Relaxed point defects in GaIn4Na5Mg10Te20 (P21)

Each is one defect in a periodic cell, named by the atoms that it adds and removes. Nearby atoms may have rearranged, and its site needn't be the most stable one. Unless it was free, the lattice is the bulk crystal's, which may come from another functional.

Na in place of one Ga atom (Ga3In16Mg40Na21Te80, charge -2), relaxed in r2SCAN+rVV10:
160
Lattice="0 15.0461 0 -2.6814 0 18.208 20.5352 0 -0.0066" pbc="T T T"
Na 2.658 11.192 0.203
Te 2.687 6.825 0.263
Te 2.724 14.226 0.301
Na 2.74 3.82 0.395
Te 5.537 2.765 0.61
Te 5.504 10.32 0.624
Mg 5.363 7.529 0.68
Mg 5.368 15.024 0.711
Mg 10.802 3.739 1.147
Te 10.852 6.534 1.142
Te 10.874 14.117 1.132
Te 13.357 10.336 1.227
Mg 10.76 11.339 1.227
Te 13.413 2.827 1.434
In 13.438 7.542 1.38
In 13.475 0.033 1.502
In 18.88 3.769 2.177
In 18.907 11.288 2.178
Te 19.012 6.566 2.427
Te 18.987 14.082 2.356
Mg 1.091 15.012 2.438
Te 0.924 2.754 2.521
Mg 1.09 7.532 2.452
Te 0.965 10.317 2.525
Mg 6.405 3.746 3.057
Mg 6.424 11.264 3.071
Te 6.203 6.55 3.168
Te 6.237 14.063 3.191
Te 9.088 3.054 3.274
Na 9.083 0.033 3.351
Na 9.077 7.489 3.356
Te 9.115 10.528 3.364
Te 14.468 6.906 3.921
Na 14.433 11.134 3.921
Na 14.577 3.912 3.962
Te 14.468 14.183 3.97
Te 17.309 2.733 4.236
Te 17.317 10.331 4.247
Mg 17.174 7.547 4.282
Mg 17.136 14.988 4.26
Te 2.26 6.531 4.794
Te 2.257 14.059 4.8
Te 4.581 2.593 4.852
Mg 2.018 3.724 4.873
Te 4.618 10.144 4.901
Mg 2.052 11.267 4.889
Ga 4.674 7.513 5.067
Ga 4.683 15.012 5.074
In 10.119 3.756 5.793
In 10.129 11.312 5.86
Te 12.699 2.754 5.964
Te 10.2 6.558 5.983
Te 10.191 14.102 5.974
Mg 12.809 7.558 6.099
Mg 12.829 15.022 6.098
Te 12.697 10.342 6.25
Mg 18.189 3.72 6.681
Te 18.084 6.515 6.695
Mg 18.209 11.321 6.68
Te 18.07 14.092 6.715
Te 0.358 3.008 7.01
Na 0.385 7.492 6.958
Te 0.357 10.533 6.999
Na 0.386 15.023 6.962
Na 5.536 3.829 7.425
Te 5.656 6.844 7.422
Te 5.644 14.277 7.419
Na 5.738 11.235 7.494
Te 8.332 2.793 7.696
Mg 8.344 0.01 7.836
Mg 8.371 7.545 7.848
Te 8.562 10.329 7.931
Mg 13.652 3.672 8.418
Te 13.877 6.495 8.408
Te 16.35 10.307 8.483
Te 13.84 14.091 8.515
Te 16.346 2.799 8.551
In 16.437 7.514 8.716
Mg 13.74 11.314 8.658
In 16.442 0.014 8.78
In 1.368 3.76 9.52
In 1.391 11.326 9.479
Mg 4.059 0.001 9.624
Te 1.435 6.561 9.624
Mg 4.049 7.539 9.649
Te 1.431 14.117 9.641
Te 3.964 2.787 9.766
Te 3.973 10.329 9.764
Mg 9.416 3.68 10.117
Te 9.261 6.506 10.244
Te 9.326 14.096 10.261
Te 11.999 3.019 10.43
Mg 9.556 11.319 10.356
Na 12.136 7.39 10.741
Na 12.145 0.098 10.826
Te 12.198 10.508 10.863
Na 17.475 11.072 11.148
Na 17.347 3.84 11.229
Te 17.469 6.888 11.239
Te 17.52 14.116 11.178
Mg -0.415 0.015 11.538
Te -0.317 2.812 11.515
Mg -0.357 7.517 11.545
Te -0.179 10.308 11.527
Te 5.113 6.539 12.019
Te 5.141 14.098 12.002
Mg 5.054 3.744 12.145
Te 7.618 10.325 12.112
Mg 5.027 11.323 12.14
Te 7.666 2.804 12.157
In 7.708 7.529 12.301
In 7.748 0.015 12.35
Na 13.149 3.664 13.074
Ga 13.182 11.355 13.194
Te 13.252 6.592 13.34
Te 15.87 2.602 13.426
Mg 15.705 7.667 13.35
Te 15.636 10.455 13.436
Te 13.268 13.957 13.385
Mg 15.931 14.968 13.378
Mg 0.711 11.338 13.944
Mg 0.682 3.736 13.954
Te 0.624 6.534 13.955
Te 0.591 14.118 13.965
Te 3.386 2.996 14.279
Na 3.437 7.512 14.329
Te 3.389 10.556 14.3
Na 3.443 15.003 14.327
Na 8.897 3.849 14.725
Te 8.78 6.895 14.811
Na 8.732 11.069 14.787
Te 8.706 14.113 14.802
Mg 11.528 7.667 15.086
Te 11.649 10.457 15.124
Te 11.48 2.592 15.242
Mg 11.388 14.959 15.269
Te 16.944 6.523 15.606
Mg 16.874 3.695 15.656
Te -1.129 10.317 15.768
Mg 16.781 11.282 15.822
Te 16.973 14.046 15.809
In -1.052 7.523 15.949
In -1.004 0.048 16.041
Te -0.993 2.84 15.986
In 4.459 3.749 16.763
In 4.43 11.326 16.789
Mg 7.165 0.014 16.928
Te 7.069 2.808 16.943
Te 4.485 6.549 16.993
Mg 7.116 7.512 16.978
Te 4.513 14.112 17.014
Te 6.985 10.301 17.105
Mg 12.369 3.678 17.523
Te 12.284 6.516 17.542
Mg 12.561 11.294 17.608
Te 12.426 14.057 17.709
Na 15.197 0.152 17.939
Te 15.162 3.158 17.882
Na 15.17 7.277 17.919
Te 15.195 10.376 17.956

Na in place of one Ga atom (Ga3In16Mg40Na21Te80, charge -1, atomic moments summing to 0.5 μB), relaxed in r2SCAN+rVV10:
160
Lattice="0 15.0461 0 -2.6814 0 18.208 20.5352 0 -0.0066" pbc="T T T"
Na 2.672 11.292 0.215
Na 2.689 3.671 0.268
Te 2.694 6.717 0.286
Te 2.722 14.319 0.34
Te 5.548 2.784 0.569
Te 5.497 10.296 0.604
Mg 5.4 0 0.719
Mg 5.358 7.499 0.672
Te 13.367 2.76 1.135
Mg 10.757 3.757 1.11
Te 10.859 6.543 1.125
Te 10.898 14.073 1.11
Te 13.365 10.327 1.226
Mg 10.749 11.288 1.184
In 13.443 7.54 1.417
In 13.495 15.024 1.471
In 18.908 11.275 2.212
In 18.916 3.822 2.381
Te 18.994 14.074 2.415
Te 19.029 6.61 2.512
Mg 1.13 7.532 2.469
Te 0.979 10.321 2.517
Mg 1.081 15.037 2.505
Te 0.949 2.782 2.56
Mg 6.404 3.752 3.032
Mg 6.417 11.257 3.054
Te 9.082 3.022 3.225
Te 6.198 6.549 3.168
Te 6.223 14.058 3.201
Na 9.054 7.512 3.315
Na 9.088 15.037 3.319
Te 9.116 10.546 3.355
Na 14.566 3.856 3.654
Te 14.468 6.847 3.936
Na 14.429 11.211 3.898
Te 14.486 14.25 3.972
Te 17.268 2.76 4.349
Mg 17.143 7.583 4.327
Te 17.289 10.362 4.286
Mg 17.166 15.007 4.323
Te 4.58 2.599 4.822
Te 2.26 6.553 4.836
Te 2.255 14.066 4.846
Mg 2.033 3.75 4.913
Te 4.623 10.148 4.9
Mg 2.056 11.271 4.892
Ga 4.683 7.517 5.077
Ga 4.68 15.025 5.088
In 10.124 3.77 5.729
Te 12.732 2.809 5.779
Te 10.186 6.569 5.935
In 10.141 11.327 5.856
Te 10.194 14.119 5.966
Mg 12.812 0.042 6.084
Mg 12.795 7.549 6.096
Te 12.714 10.337 6.217
Te 18.054 6.543 6.731
Mg 18.182 11.327 6.732
Mg 18.167 3.758 6.785
Te 18.077 14.111 6.797
Te 0.341 3.017 7.028
Na 0.348 7.524 6.97
Te 0.343 10.567 7.005
Na 0.405 15.024 7.034
Na 5.461 3.823 7.423
Te 5.662 6.834 7.427
Te 5.638 14.303 7.439
Na 5.713 11.266 7.493
Te 8.271 2.82 7.579
Mg 8.342 0.044 7.815
Mg 8.377 7.538 7.828
Te 8.543 10.326 7.904
Mg 13.651 3.706 8.258
Te 13.833 6.516 8.447
Te 13.86 14.079 8.46
Te 16.383 10.292 8.596
Mg 13.777 11.297 8.614
Te 16.324 2.876 8.685
In 16.409 0.088 8.797
In 16.42 7.486 8.776
In 1.345 3.799 9.522
In 1.37 11.312 9.504
Te 1.429 6.595 9.632
Mg 4.055 7.549 9.639
Mg 4.063 0.003 9.66
Te 1.438 14.104 9.709
Te 3.931 2.791 9.799
Te 3.964 10.337 9.77
Te 11.86 2.748 10.04
Mg 9.34 3.709 9.999
Te 9.324 6.522 10.226
Te 9.285 14.07 10.237
Mg 9.498 11.29 10.348
Na 12.152 7.515 10.78
Te 12.182 10.555 10.816
Na 12.129 14.964 10.793
Na 17.467 11.347 11.199
Te 17.458 6.703 11.257
Te 17.476 14.376 11.291
Te -0.342 2.855 11.525
Na 17.178 3.618 11.541
Te -0.257 10.293 11.517
Mg -0.372 0.065 11.593
Mg -0.398 7.493 11.554
Te 5.135 6.552 12.005
Te 5.174 14.097 12.036
Mg 5.068 11.308 12.131
Te 7.713 2.866 12.153
Mg 5.071 3.764 12.152
Te 7.661 10.29 12.199
In 7.76 0.077 12.307
In 7.748 7.48 12.309
Na 12.936 3.903 12.439
Ga 13.175 11.249 13.178
Mg 15.756 7.636 13.317
Te 13.262 13.855 13.348
Te 13.271 6.614 13.372
Te 15.651 10.417 13.416
Mg 15.84 14.91 13.524
Te 15.312 2.561 13.807
Mg 0.709 3.765 13.936
Mg 0.69 11.291 13.929
Te 0.642 6.554 13.966
Te 0.592 14.083 13.996
Te 3.389 2.972 14.26
Na 3.465 7.55 14.31
Te 3.391 10.578 14.274
Na 3.457 14.97 14.358
Na 9.184 3.605 14.741
Te 8.797 6.692 14.786
Na 8.759 11.341 14.798
Te 8.81 14.37 14.812
Te 12.124 2.571 15.061
Mg 11.465 7.629 15.087
Te 11.607 10.414 15.101
Mg 11.546 14.922 15.274
Te 16.955 6.532 15.614
Te -1.128 2.796 15.819
Mg 16.776 3.75 15.825
Te -1.114 10.293 15.81
Mg 16.774 11.198 15.84
Te 16.959 13.977 15.888
In -1.015 7.5 15.995
In -1.016 0.004 16.052
In 4.461 3.777 16.719
In 4.443 11.286 16.776
Te 7.075 2.836 16.888
Mg 7.155 7.474 16.923
Mg 7.157 0.048 16.959
Te 4.501 6.567 16.973
Te 7.021 10.274 17.023
Te 4.538 14.08 17.036
Mg 12.533 3.759 17.512
Te 12.297 6.549 17.548
Mg 12.578 11.216 17.583
Te 12.489 13.991 17.715
Na 15.224 0.151 18.017
Na 15.206 7.204 17.976
Te 15.203 10.315 17.993
Te 15.216 3.152 18.086

Na in place of one In atom (Ga4In15Mg40Na21Te80, charge -2), relaxed in r2SCAN+rVV10:
160
Lattice="0 15.0461 0 -2.6814 0 18.208 20.5352 0 -0.0066" pbc="T T T"
Na 2.643 11.087 0.109
Na 2.493 3.804 0.183
Te 2.69 14.129 0.217
Te 2.652 6.848 0.264
Te 5.367 2.819 0.635
Mg 5.278 0.017 0.685
Mg 5.334 7.511 0.69
Te 5.502 10.31 0.654
Te 13.389 2.784 1.145
Te 10.856 6.525 1.141
Te 13.352 10.321 1.113
Te 10.895 14.082 1.131
Mg 10.774 3.731 1.219
Mg 10.75 11.309 1.219
In 13.51 -0.001 1.419
In 13.45 7.528 1.373
Na 18.929 3.703 2.224
In 18.921 11.329 2.249
Te 1.13 2.65 2.499
Mg 1.035 7.641 2.476
Te 1.012 10.421 2.52
Te 19.049 14.094 2.509
Mg 1.199 15.014 2.469
Te 19.089 6.626 2.59
Mg 6.375 3.718 3.086
Te 6.26 6.537 3.144
Mg 6.418 11.318 3.078
Te 6.222 14.113 3.152
Te 9.101 3.01 3.359
Na 9.092 7.516 3.364
Te 9.117 10.558 3.384
Na 9.094 15.02 3.361
Na 14.549 3.833 3.766
Na 14.384 11.084 3.829
Te 14.497 6.88 3.887
Te 14.453 14.132 3.891
Mg 17.228 7.65 4.233
Te 17.162 2.653 4.319
Te 17.263 10.426 4.301
Mg 17.116 15.019 4.372
Mg 2.16 3.687 4.744
Te 2.336 6.528 4.725
Te 4.655 10.143 4.894
Mg 2.089 11.278 4.913
Te 2.332 14.059 4.871
Ga 4.71 7.506 5.029
Ga 4.736 0.001 5.112
Te 4.759 2.635 5.084
In 10.179 3.767 5.84
In 10.166 11.333 5.872
Mg 12.884 0.033 6.008
Te 10.215 6.57 5.993
Te 10.238 14.125 6.009
Te 12.79 2.832 6.07
Mg 12.842 7.533 6.055
Te 12.727 10.326 6.233
Mg 18.074 3.705 6.606
Te 17.969 6.528 6.69
Mg 18.24 11.305 6.733
Na 0.33 7.31 6.84
Te 18.115 14.072 6.81
Na 0.37 0.16 6.864
Te 0.342 3.172 6.892
Te 0.373 10.416 6.968
Te 5.689 6.843 7.41
Te 5.711 14.254 7.447
Na 5.733 11.213 7.485
Na 5.787 3.83 7.64
Mg 8.377 7.55 7.847
Te 8.587 2.775 7.903
Te 8.573 10.335 7.93
Mg 8.376 15.038 7.872
Te 13.886 14.133 8.435
Mg 13.836 3.755 8.502
Te 13.847 6.553 8.452
Te 16.399 10.348 8.606
Mg 13.802 11.351 8.597
Te 16.454 2.845 8.738
In 16.438 7.549 8.731
In 16.485 0.053 8.81
In 1.37 3.791 9.393
In 1.392 11.306 9.405
Te 1.421 14.105 9.534
Te 1.432 6.594 9.593
Mg 4.046 7.551 9.597
Mg 4.055 15.035 9.598
Te 3.948 2.775 9.763
Te 3.984 10.336 9.767
Mg 9.486 3.777 10.337
Te 9.286 6.567 10.294
Te 9.327 14.084 10.316
Mg 9.511 11.298 10.372
Na 12.157 0.034 10.708
Te 12.166 3.061 10.689
Na 12.123 7.506 10.716
Te 12.193 10.545 10.79
Te 17.489 6.869 11.246
Na 17.564 3.855 11.333
Na 17.478 11.183 11.282
Te 17.497 14.232 11.28
Te -0.186 2.756 11.466
Mg -0.335 7.545 11.526
Te -0.179 10.329 11.481
Mg -0.354 15.014 11.504
Te 5.105 6.556 11.99
Te 5.114 14.092 12.011
Mg 4.982 3.761 12.141
Te 7.612 2.813 12.176
Te 7.637 10.352 12.22
Mg 5.014 11.309 12.154
In 7.681 7.553 12.345
In 7.705 0.018 12.358
Ga 13.128 3.722 13.061
Ga 13.154 11.266 13.147
Te 15.539 2.736 13.237
Te 13.22 6.361 13.28
Te 13.215 13.896 13.274
Mg 15.776 7.518 13.372
Te 15.568 10.318 13.448
Mg 15.795 14.992 13.383
Mg 0.687 3.726 13.92
Te 0.59 6.523 13.943
Mg 0.704 11.303 13.918
Te 0.575 14.078 13.955
Te 3.375 2.999 14.317
Na 3.415 7.489 14.312
Te 3.379 10.533 14.307
Na 3.412 15.007 14.33
Na 8.677 3.791 14.812
Te 8.732 6.819 14.837
Te 8.736 14.273 14.844
Te 11.505 2.764 14.879
Na 8.789 11.231 14.868
Mg 11.457 7.512 15.13
Te 11.652 10.315 15.062
Mg 11.454 15.016 15.14
Mg 16.619 3.674 15.643
Te -1.222 2.777 15.717
Te 16.898 6.496 15.676
Te -1.216 10.3 15.672
Mg 16.694 11.28 15.829
Te 16.85 14.068 15.785
In -1.073 7.513 15.956
In -1.075 15.041 16.004
In 4.365 3.759 16.838
In 4.391 11.317 16.806
Te 4.46 6.56 16.984
Mg 7.081 7.524 17.007
Te 4.466 14.106 17.016
Mg 7.098 15.042 16.993
Te 6.961 2.78 17.069
Te 6.968 10.313 17.076
Mg 12.491 3.683 17.347
Te 12.343 6.511 17.54
Mg 12.602 11.282 17.528
Te 12.452 14.077 17.568
Te 15.081 3.107 17.772
Te 15.202 10.368 18.009
Na 15.246 0.173 18.135
Na 15.253 7.21 18.144

Na in place of one In atom (Ga4In15Mg40Na21Te80, charge -1, atomic moments summing to 0.5 μB), relaxed in r2SCAN+rVV10:
160
Lattice="0 15.0461 0 -2.6814 0 18.208 20.5352 0 -0.0066" pbc="T T T"
Na 2.648 11.366 0.156
Te 2.636 6.663 0.288
Te 2.635 14.386 0.321
Na 2.32 3.568 0.54
Te 5.351 2.854 0.639
Mg 5.311 0.059 0.723
Mg 5.286 7.473 0.705
Te 5.425 10.282 0.651
Te 10.859 6.525 1.148
Te 13.432 2.845 1.169
Mg 10.786 3.737 1.235
Te 13.388 10.279 1.198
Mg 10.785 11.291 1.212
Te 10.924 14.077 1.155
In 13.512 0.06 1.363
In 13.47 7.472 1.402
Na 18.749 4.066 1.676
In 18.909 11.177 2.229
Mg 1.091 7.652 2.443
Te 19.008 13.958 2.392
Te 1.045 10.423 2.51
Te 19.076 6.792 2.552
Mg 1.072 14.934 2.606
Te 0.553 2.59 2.92
Mg 6.4 3.747 3.062
Mg 6.379 11.274 3.075
Te 6.266 6.551 3.164
Te 6.199 14.082 3.177
Te 9.093 2.975 3.342
Na 9.095 7.564 3.343
Te 9.104 10.597 3.362
Na 9.088 14.975 3.373
Na 14.887 3.558 3.797
Na 14.387 11.372 3.835
Te 14.519 6.667 3.876
Te 14.54 14.406 3.893
Te 17.858 2.603 4.162
Mg 17.153 7.65 4.235
Te 17.201 10.422 4.295
Mg 17.277 14.948 4.332
Te 2.326 6.541 4.731
Te 4.617 2.618 4.914
Mg 2.049 3.749 4.928
Te 2.299 14.002 4.942
Te 4.674 10.116 4.963
Mg 2.09 11.207 4.951
Ga 4.731 7.475 5.079
Ga 4.696 15.033 5.102
In 10.183 3.799 5.786
In 10.177 11.307 5.861
Mg 12.867 0.079 6.035
Te 12.8 2.871 6.019
Te 10.224 6.591 5.965
Mg 12.877 7.494 6.004
Te 10.256 14.108 6.015
Te 12.756 10.299 6.149
Mg 18.244 3.773 6.621
Te 17.989 6.555 6.672
Mg 18.258 11.24 6.72
Te 18.173 14.014 6.789
Na 0.363 7.28 6.908
Na 0.398 0.157 6.957
Te 0.38 10.376 7.015
Te 0.407 3.158 7.125
Te 5.689 6.746 7.436
Na 5.734 3.686 7.521
Na 5.746 11.318 7.516
Te 5.703 14.359 7.457
Mg 8.371 7.524 7.839
Mg 8.402 0.027 7.864
Te 8.604 2.808 7.859
Te 8.567 10.317 7.91
Te 13.863 6.573 8.438
Te 13.901 14.084 8.405
Te 16.391 2.789 8.456
Mg 13.78 3.785 8.47
Mg 13.801 11.294 8.543
Te 16.415 10.333 8.61
In 16.494 0.004 8.744
In 16.459 7.538 8.753
In 1.394 11.292 9.457
In 1.418 3.844 9.613
Mg 4.089 7.553 9.625
Te 1.428 14.092 9.599
Mg 4.049 0.008 9.65
Te 1.454 6.637 9.672
Te 3.981 2.797 9.808
Te 3.997 10.34 9.771
Mg 9.481 3.786 10.316
Te 9.293 6.57 10.292
Te 9.311 14.081 10.306
Mg 9.51 11.292 10.351
Te 12.158 3.044 10.648
Na 12.149 0.008 10.67
Na 12.126 7.507 10.696
Te 12.198 10.544 10.758
Na 17.538 3.78 11.052
Te 17.502 6.797 11.244
Te 17.515 14.31 11.244
Na 17.47 11.279 11.258
Te -0.209 10.355 11.531
Te -0.213 2.782 11.598
Mg -0.355 7.571 11.577
Mg -0.322 15.035 11.565
Te 5.121 6.569 12.027
Te 5.113 14.088 12.043
Te 7.628 2.809 12.166
Mg 5.016 3.778 12.182
Te 7.653 10.352 12.217
Mg 5.029 11.303 12.166
In 7.706 0.017 12.363
In 7.702 7.554 12.355
Ga 13.132 3.723 13.013
Te 15.566 2.771 13.096
Ga 13.165 11.26 13.115
Te 13.217 13.892 13.247
Te 13.218 6.356 13.257
Mg 15.777 7.503 13.344
Mg 15.778 15.032 13.334
Te 15.582 10.303 13.397
Mg 0.676 3.762 14.042
Te 0.594 6.551 13.981
Mg 0.683 11.309 13.977
Te 0.567 14.095 14.033
Te 3.372 2.999 14.333
Na 3.418 7.516 14.334
Te 3.371 10.557 14.32
Na 3.419 14.998 14.376
Te 11.465 2.757 14.788
Na 8.632 3.775 14.825
Te 8.739 6.803 14.847
Na 8.778 11.24 14.867
Te 8.725 14.282 14.855
Te 11.644 10.307 15.023
Mg 11.459 7.505 15.115
Mg 11.449 15.015 15.106
Mg 16.635 3.708 15.51
Te 16.883 6.516 15.676
Te 16.865 14.05 15.703
Te -1.175 10.288 15.795
Mg 16.732 11.256 15.772
Te -1.221 2.856 15.88
In -1.115 0.069 16.018
In -1.069 7.487 16.012
In 4.356 3.788 16.836
In 4.369 11.293 16.839
Te 4.459 6.579 17.011
Mg 7.091 7.523 17.01
Mg 7.092 15.03 17.019
Te 6.938 2.769 17.106
Te 6.961 10.31 17.084
Te 4.46 14.086 17.064
Mg 12.417 3.7 17.251
Te 14.982 2.911 17.486
Te 12.364 6.512 17.531
Mg 12.54 11.243 17.517
Te 12.405 14.042 17.538
Te 15.179 10.411 17.941
Na 15.22 0.035 18.038
Na 15.239 7.357 18.084

Mg in place of one Te atom (Ga4In16Mg41Na20Te79, charge +2), relaxed in r2SCAN+rVV10:
160
Lattice="0 15.0461 0 -2.6814 0 18.208 20.5352 0 -0.0066" pbc="T T T"
Na 2.288 11.629 0.107
Na 2.968 3.42 0.192
Te 2.727 6.628 0.187
Te 2.733 14.699 0.176
Mg 5.227 7.781 0.626
Te 5.35 10.714 0.606
Mg 5.19 13.624 0.598
Te 10.764 14.186 1.146
Mg 8.312 0.797 1.16
Te 13.386 2.896 1.247
Mg 10.756 3.773 1.247
Te 10.842 6.544 1.158
Te 13.361 10.324 1.225
Mg 10.778 11.34 1.287
In 13.441 7.51 1.438
In 13.456 0.132 1.465
In 18.88 3.798 2.138
In 18.942 11.288 2.205
Mg 1.066 0.123 2.402
Te 0.966 2.897 2.437
Te 19.006 6.582 2.365
Mg 1.128 7.466 2.351
Te 1.003 10.277 2.431
Te 19.039 14.086 2.421
Mg 6.385 3.96 2.628
Te 6.192 6.722 3.038
Te 6.464 14.287 2.998
Mg 6.505 11.347 3.131
Te 8.969 2.849 3.27
Na 9.052 7.666 3.296
Te 9.175 10.7 3.476
Te 14.48 6.783 3.93
Na 14.434 11.189 3.918
Te 14.452 14.259 3.907
Na 9.415 14.607 3.87
Na 14.498 3.757 3.955
Te 17.327 2.783 4.217
Te 17.3 10.303 4.215
Mg 17.16 0.002 4.265
Mg 17.183 7.509 4.271
Te 4.659 2.791 4.531
Te 2.464 14.062 4.542
Mg 2.019 3.841 4.826
Te 2.268 6.633 4.769
Mg 2.139 11.247 4.778
Ga 4.756 0.2 4.894
Te 4.72 10.191 4.928
Ga 4.713 7.523 5.055
In 10.031 3.704 5.913
Te 10.11 6.497 5.883
Mg 12.95 0.004 6.142
Mg 12.774 7.412 6.076
In 10.18 11.216 6.076
Te 12.637 2.776 6.152
Te 12.742 10.213 6.239
Te 10.39 13.978 6.495
Mg 18.225 11.299 6.642
Mg 18.29 3.732 6.655
Te 18.102 6.517 6.692
Te 18.114 14.083 6.681
Na 0.489 14.914 6.734
Na 0.371 7.603 6.93
Te 0.419 10.637 6.897
Te 0.455 2.939 6.967
Te 5.627 14.489 7.277
Na 5.528 3.63 7.375
Te 5.631 6.699 7.378
Na 5.721 11.438 7.513
Mg 8.285 0.08 7.926
Mg 8.316 7.412 7.858
Te 8.406 2.849 7.98
Te 8.454 10.216 7.981
Te 16.377 2.807 8.489
Te 13.845 6.497 8.461
Te 16.431 10.289 8.534
Te 13.985 14.063 8.503
Mg 13.724 3.715 8.595
Mg 13.821 11.272 8.601
In 16.45 7.49 8.715
In 16.556 0.031 8.758
In 1.435 11.352 9.413
In 1.423 3.78 9.472
Te 1.444 14.151 9.503
Mg 4.041 0.087 9.623
Te 1.422 6.578 9.561
Mg 4.04 7.528 9.582
Te 4.005 10.328 9.719
Te 4.021 2.858 9.915
Te 9.291 6.541 10.318
Te 9.169 14.077 10.327
Mg 9.433 11.279 10.382
Mg 9.427 3.763 10.458
Na 12.109 7.56 10.698
Na 12.062 14.923 10.682
Te 12.109 2.943 10.789
Te 12.144 10.596 10.782
Na 17.46 3.667 11.192
Te 17.479 6.729 11.203
Na 17.468 11.28 11.191
Te 17.568 14.325 11.249
Mg -0.386 7.558 11.449
Te -0.206 10.346 11.423
Mg -0.271 0.017 11.503
Te -0.187 2.803 11.518
Te 5.072 6.601 12.007
Te 5.007 14.087 12.047
Mg 5.001 11.28 12.135
In 7.584 0.047 12.347
Te 7.617 10.325 12.266
Te 7.583 2.84 12.375
Mg 4.943 3.837 12.397
In 7.664 7.523 12.363
Ga 13.101 3.734 13.111
Ga 13.156 11.257 13.135
Te 13.184 6.363 13.264
Mg 15.767 7.474 13.302
Te 15.577 10.285 13.331
Te 13.239 13.893 13.297
Mg 15.793 15.04 13.299
Te 15.53 2.785 13.375
Mg 0.724 3.841 13.936
Te 0.55 6.624 13.883
Mg 0.703 11.24 13.886
Te 0.7 14.044 13.922
Na 3.373 0.35 14.263
Te 3.383 10.43 14.295
Na 3.428 7.292 14.436
Te 3.347 3.309 14.725
Te 8.822 14.228 14.727
Te 8.689 6.73 14.868
Na 8.827 11.183 14.858
Te 11.557 2.831 15.044
Mg 11.486 0.041 15.104
Na 8.607 3.657 15.125
Mg 11.409 7.458 15.128
Te 11.672 10.266 15.054
Mg 16.712 3.767 15.718
Te 16.855 6.555 15.696
Mg 16.76 11.271 15.655
Te 16.931 14.069 15.655
In -1.045 0.082 15.779
Te -1.17 2.87 15.761
Te -1.154 10.304 15.751
In -1.073 7.498 15.948
In 4.458 11.34 16.675
Mg 7.253 14.993 16.778
Te 4.51 14.204 16.928
Mg 7.093 7.584 17.011
Te 7.005 10.389 17.141
Te 4.475 6.715 17.174
Te 6.582 2.635 17.373
Mg 12.538 3.772 17.487
Mg 12.493 11.276 17.525
In 3.807 3.903 17.625
Te 12.368 6.559 17.587
Te 12.237 14.076 17.591
Te 15.163 2.911 17.9
Te 15.191 10.617 17.902
Na 15.174 7.585 17.971
Na 15.151 14.89 17.967
